Relaxed structures from a DFT study of a neutral Sn atom on Ge's site in Cl-covered Ge(001)-2×1

They can include metastable forms and reference structures, such as a clean host or a free molecule. Learned potentials proposed many of the starting structures, and made any amorphous part.

A slab (Cl8Ge111H16Sn), relaxed in r2SCAN+rVV10 with the first 32 atoms held:
136
Lattice="11.3144 0 0 0 11.3144 0 0 0 35" pbc="T T F"
H 3.415 0.586 6
H 9.072 0.586 6
H 5.071 2.242 6
H 10.728 2.242 6
H 0.586 3.415 6
H 6.244 3.415 6
H 2.242 5.071 6
H 7.899 5.071 6
H 3.415 6.244 6
H 9.072 6.244 6
H 5.071 7.899 6
H 10.728 7.899 6
H 0.586 9.072 6
H 6.244 9.072 6
H 2.242 10.728 6
H 7.899 10.728 6
Ge 4.243 1.414 7
Ge 9.9 1.414 7
Ge 1.414 4.243 7
Ge 7.072 4.243 7
Ge 4.243 7.072 7
Ge 9.9 7.072 7
Ge 1.414 9.9 7
Ge 7.072 9.9 7
Ge 0 0 8.414
Ge 5.657 0 8.414
Ge 2.829 2.829 8.414
Ge 8.486 2.829 8.414
Ge 0 5.657 8.414
Ge 5.657 5.657 8.414
Ge 2.829 8.486 8.414
Ge 8.486 8.486 8.414
Ge 1.414 1.413 9.819
Ge 7.071 1.417 9.823
Ge 4.246 4.242 9.823
Ge 9.897 4.244 9.817
Ge 1.415 7.072 9.825
Ge 7.073 7.068 9.817
Ge 4.242 9.899 9.819
Ge 9.901 9.9 9.825
Ge 2.828 -0.001 11.23
Ge 8.487 0.006 11.234
Ge 5.657 2.828 11.242
Ge 11.308 2.828 11.222
Ge 2.835 5.658 11.234
Ge 8.487 5.658 11.231
Ge 0.001 8.487 11.242
Ge 5.656 8.479 11.222
Ge 1.409 4.239 12.626
Ge 7.077 4.248 12.649
Ge 7.067 9.894 12.626
Ge 4.237 1.408 12.65
Ge 9.905 1.421 12.65
Ge 4.25 7.075 12.651
Ge 9.897 7.069 12.651
Ge 1.42 9.905 12.653
Ge 2.803 2.823 14.046
Ge 0.012 5.65 14.048
Ge 8.479 8.497 14.048
Ge 5.652 11.288 14.046
Ge 0.006 0.009 14.067
Ge 8.492 2.838 14.066
Ge 5.667 5.663 14.066
Ge 2.838 8.492 14.067
Ge 7.07 1.388 15.435
Ge 4.217 4.242 15.435
Ge 1.413 1.416 15.504
Ge 9.925 4.246 15.48
Ge 1.417 7.071 15.462
Ge 7.076 7.097 15.48
Ge 4.245 9.898 15.504
Ge 9.9 9.903 15.462
Ge 5.583 2.754 16.79
Ge 8.485 0.001 16.873
Ge 0 2.83 16.932
Ge 2.829 5.656 16.873
Ge 8.561 5.732 16.857
Ge 0.014 8.5 16.87
Ge 5.659 8.485 16.933
Ge 2.819 11.305 16.931
Ge 4.247 1.418 18.316
Ge 9.899 1.37 18.324
Sn 7.048 4.219 18.323
Ge 1.437 4.266 18.318
Ge 4.199 7.07 18.324
Ge 9.947 7.118 18.317
Ge 1.394 9.88 18.322
Ge 7.095 9.923 18.318
Ge 5.691 0.031 19.735
Ge 2.86 2.862 19.735
Ge 0.031 5.686 19.735
Ge 2.788 8.467 19.742
Ge 8.515 8.517 19.735
Ge 11.295 11.274 19.742
Ge 8.528 2.72 19.818
Ge 5.548 5.7 19.819
Ge 1.418 1.418 21.064
Ge 9.926 4.24 21.089
Ge 7.069 7.098 21.089
Ge 4.247 9.904 21.064
Ge 1.411 7.069 21.247
Ge 9.898 9.897 21.247
Ge 7.074 1.384 21.274
Ge 4.213 4.245 21.274
Ge 2.832 0.003 22.445
Ge 8.483 5.655 22.445
Ge 0.027 2.836 22.469
Ge 5.665 8.513 22.469
Ge 5.655 2.827 22.697
Ge 2.81 5.659 22.723
Ge 11.311 8.482 22.698
Ge 8.488 11.296 22.723
Ge 4.177 1.348 24.004
Ge 9.973 1.481 24
Ge 1.352 4.18 24.04
Ge 7.134 4.305 23.997
Ge 9.83 7.001 24.004
Ge 4.31 7.143 23.999
Ge 7.009 9.837 24.041
Ge 1.481 9.967 23.994
Ge 0.526 0.521 25.257
Ge 2.311 2.3 25.274
Ge 9.002 3.345 25.254
Ge 10.777 5.129 25.269
Ge 6.174 6.173 25.254
Ge 7.958 7.948 25.269
Ge 3.35 9.011 25.256
Ge 5.128 10.796 25.274
Cl 5.625 0.009 27.298
Cl 2.838 2.797 27.299
Cl 8.464 2.808 27.266
Cl 5.637 5.635 27.266
Cl 11.287 5.654 27.291
Cl 2.809 8.478 27.268
Cl 8.484 8.457 27.291
Cl 11.308 11.296 27.27

A slab (Cl8Ge111H16Sn), relaxed in r2SCAN+rVV10 with the first 32 atoms held:
136
Lattice="11.3144 0 0 0 11.3144 0 0 0 35" pbc="T T F"
H 3.415 0.586 6
H 9.072 0.586 6
H 5.071 2.242 6
H 10.728 2.242 6
H 0.586 3.415 6
H 6.244 3.415 6
H 2.242 5.071 6
H 7.899 5.071 6
H 3.415 6.244 6
H 9.072 6.244 6
H 5.071 7.899 6
H 10.728 7.899 6
H 0.586 9.072 6
H 6.244 9.072 6
H 2.242 10.728 6
H 7.899 10.728 6
Ge 4.243 1.414 7
Ge 9.9 1.414 7
Ge 1.414 4.243 7
Ge 7.072 4.243 7
Ge 4.243 7.072 7
Ge 9.9 7.072 7
Ge 1.414 9.9 7
Ge 7.072 9.9 7
Ge 0 0 8.414
Ge 5.657 0 8.414
Ge 2.829 2.829 8.414
Ge 8.486 2.829 8.414
Ge 0 5.657 8.414
Ge 5.657 5.657 8.414
Ge 2.829 8.486 8.414
Ge 8.486 8.486 8.414
Ge 1.415 1.415 9.824
Ge 7.075 1.401 9.819
Ge 4.244 4.244 9.829
Ge 9.914 4.239 9.813
Ge 1.401 7.074 9.819
Ge 7.071 7.07 9.823
Ge 4.24 9.913 9.813
Ge 9.9 9.899 9.83
Ge 2.827 0.002 11.239
Ge 0.003 2.827 11.239
Ge 5.66 2.806 11.226
Ge 2.807 5.659 11.227
Ge 8.509 5.655 11.215
Ge 5.655 8.508 11.215
Ge 11.312 8.487 11.25
Ge 8.488 11.312 11.251
Ge 7.149 4.175 12.589
Ge 4.176 7.148 12.589
Ge 4.239 1.409 12.662
Ge 9.918 1.406 12.663
Ge 1.41 4.239 12.662
Ge 9.895 7.066 12.663
Ge 1.407 9.917 12.663
Ge 7.066 9.894 12.662
Ge 0.007 0.007 14.084
Ge 2.8 2.799 14.082
Ge 8.514 2.814 14.077
Sn 5.666 5.666 14.088
Ge 11.308 5.65 14.079
Ge 2.814 8.514 14.077
Ge 8.501 8.5 14.084
Ge 5.651 11.307 14.078
Ge 1.404 1.403 15.522
Ge 7.07 1.414 15.474
Ge 9.901 4.245 15.517
Ge 1.415 7.07 15.475
Ge 4.246 9.9 15.517
Ge 9.912 9.911 15.481
Ge 4.167 4.167 15.555
Ge 7.149 7.148 15.602
Ge 8.484 0.002 16.887
Ge 5.655 2.801 16.912
Ge 11.313 2.831 16.947
Ge 2.802 5.654 16.912
Ge 0.003 8.484 16.887
Ge 2.832 11.312 16.946
Ge 8.515 5.66 16.974
Ge 5.661 8.514 16.974
Ge 9.876 1.394 18.332
Ge 7.048 4.221 18.333
Ge 4.222 7.047 18.333
Ge 1.395 9.875 18.332
Ge 4.268 1.418 18.355
Ge 1.418 4.267 18.356
Ge 9.944 7.094 18.356
Ge 7.094 9.944 18.356
Ge 11.284 11.284 19.745
Ge 5.689 0.032 19.78
Ge 8.454 2.799 19.75
Ge 2.858 2.858 19.752
Ge 5.627 5.627 19.75
Ge 0.032 5.688 19.78
Ge 2.8 8.453 19.751
Ge 8.519 8.518 19.752
Ge 1.413 1.412 21.072
Ge 9.892 4.242 21.083
Ge 7.072 7.072 21.073
Ge 4.242 9.892 21.083
Ge 7.074 1.423 21.267
Ge 4.243 4.243 21.256
Ge 1.424 7.074 21.267
Ge 9.903 9.902 21.255
Ge 11.313 2.825 22.455
Ge 8.479 5.657 22.461
Ge 5.657 8.478 22.461
Ge 2.826 11.313 22.455
Ge 8.489 0.001 22.707
Ge 5.657 2.835 22.712
Ge 2.835 5.657 22.712
Ge 0.002 8.489 22.707
Ge 4.176 1.348 24.004
Ge 9.968 1.478 24.011
Ge 1.349 4.175 24.004
Ge 7.134 4.313 24.018
Ge 9.835 7.007 24.005
Ge 4.314 7.133 24.018
Ge 7.008 9.833 24.005
Ge 1.48 9.967 24.011
Ge 0.526 0.525 25.267
Ge 2.306 2.306 25.261
Ge 9.011 3.353 25.262
Ge 10.793 5.135 25.257
Ge 6.186 6.185 25.276
Ge 7.967 7.966 25.264
Ge 3.354 9.01 25.262
Ge 5.135 10.792 25.257
Cl 0.003 0.003 27.286
Cl 5.663 0.006 27.274
Cl 2.837 2.836 27.276
Cl 8.492 2.83 27.282
Cl 0.008 5.661 27.274
Cl 5.667 5.666 27.297
Cl 2.83 8.489 27.281
Cl 8.5 8.499 27.278
